Relaxed structures from a DFT study of Ni(Me-amd) adsorbed on Si-terminated NiSi2(111)

They can include metastable forms and reference structures, such as a clean host or a free molecule. Learned potentials proposed many of the starting structures, and made any amorphous part.

A slab (C4H9N2Ni37Si72), relaxed in rev-vdW-DF2 with the first 54 atoms held:
124
Lattice="11.5344 0 0 -5.7672 9.9891 0 0 0 30" pbc="T T F"
Si 0 2.22 6
Si 3.845 2.22 6
Si 7.69 2.22 6
Si -1.922 5.55 6
Si 1.922 5.55 6
Si 5.767 5.55 6
Si -3.845 8.879 6
Si 0 8.879 6
Si 3.845 8.879 6
Ni 1.922 1.11 6.785
Ni 5.767 1.11 6.785
Ni 9.612 1.11 6.785
Ni 0 4.44 6.785
Ni 3.845 4.44 6.785
Ni 7.69 4.44 6.785
Ni -1.922 7.769 6.785
Ni 1.922 7.769 6.785
Ni 5.767 7.769 6.785
Si 0 0 7.57
Si 3.845 0 7.57
Si 7.69 0 7.57
Si -1.922 3.33 7.57
Si 1.922 3.33 7.57
Si 5.767 3.33 7.57
Si -3.845 6.659 7.57
Si 0 6.659 7.57
Si 3.845 6.659 7.57
Si 1.922 1.11 9.139
Si 5.767 1.11 9.139
Si 9.612 1.11 9.139
Si 0 4.44 9.139
Si 3.845 4.44 9.139
Si 7.69 4.44 9.139
Si -1.922 7.769 9.139
Si 1.922 7.769 9.139
Si 5.767 7.769 9.139
Ni 0 0 9.924
Ni 3.845 0 9.924
Ni 7.69 0 9.924
Ni -1.922 3.33 9.924
Ni 1.922 3.33 9.924
Ni 5.767 3.33 9.924
Ni -3.845 6.659 9.924
Ni 0 6.659 9.924
Ni 3.845 6.659 9.924
Si 0 2.22 10.709
Si 3.845 2.22 10.709
Si 7.69 2.22 10.709
Si -1.922 5.55 10.709
Si 1.922 5.55 10.709
Si 5.767 5.55 10.709
Si -3.845 8.879 10.709
Si 0 8.879 10.709
Si 3.845 8.879 10.709
Si -1.888 3.315 12.28
Si 1.941 3.319 12.268
Si 5.809 3.318 12.265
Si -3.809 6.639 12.281
Si 0.03 6.637 12.28
Si 3.878 6.643 12.275
Si -5.736 9.968 12.275
Si -1.891 9.959 12.265
Si 1.963 9.966 12.277
Ni 3.876 2.202 12.998
Ni 0.034 2.197 13.062
Ni 7.726 2.201 13.062
Ni -1.883 5.527 13.092
Ni 1.959 5.531 13.062
Ni 5.801 5.526 13.071
Ni -3.807 8.862 13.071
Ni 0.034 8.858 13.062
Ni 3.883 8.857 13.069
Si 5.803 1.089 13.832
Si 1.953 1.094 13.867
Si 9.655 1.089 13.856
Si 0.053 4.409 13.882
Si 3.874 4.421 13.866
Si 7.726 4.417 13.879
Si -1.884 7.749 13.879
Si 1.962 7.743 13.856
Si 5.805 7.748 13.857
Si 3.896 2.19 15.261
Si 7.752 2.194 15.441
Si 0.054 8.838 15.441
Si 0.069 2.189 15.474
Si -1.851 5.509 15.477
Si 1.983 5.506 15.474
Si 5.818 5.507 15.457
Si 3.912 8.841 15.456
Si -3.782 8.857 15.457
Ni 5.831 1.073 16.121
Ni 1.979 1.084 16.166
Ni 9.669 1.071 16.157
Ni 0.08 4.394 16.186
Ni 3.897 4.405 16.165
Ni 7.751 4.406 16.203
Ni -1.862 7.734 16.204
Ni 1.985 7.74 16.157
Ni 5.83 7.733 16.16
Si -1.858 3.279 16.896
Si 5.854 3.31 16.924
Si -3.794 6.63 16.891
Si 0.076 6.629 16.897
Si 3.9 6.615 16.913
Si -1.861 9.925 16.925
Si -5.702 9.964 16.913
Si 1.981 9.956 16.873
Si 1.938 3.322 17.236
Ni 3.933 2.169 17.481
H -0.094 4.478 18.871
N 1.718 3.455 19.052
N 3.708 2.308 19.383
H 5.497 1.262 19.618
C 0.567 4.119 19.667
C 2.663 2.917 19.889
C 4.73 1.724 20.25
H -0.014 3.428 20.299
H 0.87 4.991 20.269
H 4.316 0.939 20.905
H 5.224 2.487 20.876
C 2.452 3.053 21.372
H 1.514 2.564 21.676
H 2.368 4.113 21.655
H 3.271 2.61 21.942

A slab (C4H9N2Ni37Si72), relaxed in rev-vdW-DF2 with the first 54 atoms held:
124
Lattice="11.5344 0 0 -5.7672 9.9891 0 0 0 30" pbc="T T F"
Si 0 2.22 6
Si 3.845 2.22 6
Si 7.69 2.22 6
Si -1.922 5.55 6
Si 1.922 5.55 6
Si 5.767 5.55 6
Si -3.845 8.879 6
Si 0 8.879 6
Si 3.845 8.879 6
Ni 1.922 1.11 6.785
Ni 5.767 1.11 6.785
Ni 9.612 1.11 6.785
Ni 0 4.44 6.785
Ni 3.845 4.44 6.785
Ni 7.69 4.44 6.785
Ni -1.922 7.769 6.785
Ni 1.922 7.769 6.785
Ni 5.767 7.769 6.785
Si 0 0 7.57
Si 3.845 0 7.57
Si 7.69 0 7.57
Si -1.922 3.33 7.57
Si 1.922 3.33 7.57
Si 5.767 3.33 7.57
Si -3.845 6.659 7.57
Si 0 6.659 7.57
Si 3.845 6.659 7.57
Si 1.922 1.11 9.139
Si 5.767 1.11 9.139
Si 9.612 1.11 9.139
Si 0 4.44 9.139
Si 3.845 4.44 9.139
Si 7.69 4.44 9.139
Si -1.922 7.769 9.139
Si 1.922 7.769 9.139
Si 5.767 7.769 9.139
Ni 0 0 9.924
Ni 3.845 0 9.924
Ni 7.69 0 9.924
Ni -1.922 3.33 9.924
Ni 1.922 3.33 9.924
Ni 5.767 3.33 9.924
Ni -3.845 6.659 9.924
Ni 0 6.659 9.924
Ni 3.845 6.659 9.924
Si 0 2.22 10.709
Si 3.845 2.22 10.709
Si 7.69 2.22 10.709
Si -1.922 5.55 10.709
Si 1.922 5.55 10.709
Si 5.767 5.55 10.709
Si -3.845 8.879 10.709
Si 0 8.879 10.709
Si 3.845 8.879 10.709
Si -1.889 3.31 12.275
Si 1.956 3.299 12.265
Si 5.806 3.306 12.277
Si -3.811 6.643 12.279
Si 0.025 6.646 12.271
Si 3.885 6.644 12.266
Si -5.736 9.969 12.278
Si -1.894 9.968 12.278
Si 1.955 9.972 12.274
Ni 1.958 5.526 13.005
Ni 0.038 2.2 13.07
Ni 3.878 2.197 13.068
Ni 7.729 2.199 13.066
Ni -1.886 5.529 13.064
Ni 5.802 5.529 13.063
Ni -3.812 8.859 13.083
Ni 0.036 8.861 13.062
Ni 3.874 8.852 13.071
Si 3.881 4.416 13.841
Si 1.96 1.089 13.881
Si 5.807 1.086 13.857
Si 9.65 1.087 13.853
Si 0.04 4.424 13.858
Si 7.733 4.419 13.852
Si -1.878 7.745 13.867
Si 1.948 7.742 13.863
Si 5.801 7.747 13.873
Si 1.996 5.519 15.298
Si 5.836 5.527 15.44
Si 0.07 2.207 15.458
Si 3.898 2.18 15.451
Si 7.758 2.187 15.45
Si -1.841 5.532 15.473
Si 0.053 8.846 15.466
Si 3.884 8.84 15.455
Si -3.794 8.856 15.466
Ni 0.092 4.435 16.148
Ni 3.918 4.404 16.134
Ni 1.98 1.08 16.209
Ni 5.83 1.084 16.161
Ni 9.676 1.08 16.156
Ni 7.758 4.412 16.154
Ni 1.959 7.715 16.157
Ni 5.818 7.742 16.195
Ni -1.875 7.752 16.163
Si -1.844 3.314 16.889
Si 5.839 3.3 16.87
Si -3.785 6.626 16.896
Si 3.928 6.63 16.898
Si 1.979 9.944 16.899
Si -5.719 9.964 16.892
Si -1.852 9.958 16.915
Si 1.995 3.26 16.957
Si -0.027 6.683 17.154
Ni 2.014 5.464 17.586
N -0.192 6.637 18.909
H 1.836 8.148 19.222
H -0.492 3.933 19.304
H -1.94 7.713 19.278
C 0.791 5.689 19.352
N 2.071 6.013 19.552
H 3.489 7.562 19.584
C -1.338 6.929 19.76
C 2.421 7.41 19.797
C 0.295 4.388 19.924
H -1.988 6.051 19.921
H 1.129 3.689 20.056
H -1.003 7.306 20.741
H -0.134 4.592 20.922
H 2.262 7.599 20.873
